Relaxed structures from a DFT study of gaseous SnI4; name: tin tetraiodide

They can include metastable forms and fragments. An ion may have rearranged or come apart. Learned potentials proposed many of the starting structures.

The neutral form of SnI4 (4 I and 1 Sn atoms, singlet), relaxed in ωB97X-D3(BJ):
5
pbc="F F F"
Sn 0.003 -0.002 0.003
I -1.769 -1.22 -1.486
I 2.323 -0.038 -1.204
I -0.744 2.476 0.375
I 0.188 -1.216 2.312

The cation of SnI4 (4 I and 1 Sn atoms, charge +1, doublet), relaxed in ωB97X-D3(BJ):
5
pbc="F F F"
Sn -0.171 -0.287 0.109
I -2.183 -1.165 -1.221
I 1.852 0.555 -1.444
I -0.103 2.389 0.319
I 0.606 -1.492 2.237

The anion of SnI4 (4 I and 1 Sn atoms, charge -1, doublet), relaxed in ωB97X-D3(BJ):
5
pbc="F F F"
Sn -0.019 0.003 -0.012
I -1.897 -1.318 -1.609
I 2.476 -0.059 -1.24
I -0.77 2.655 0.416
I 0.209 -1.282 2.446
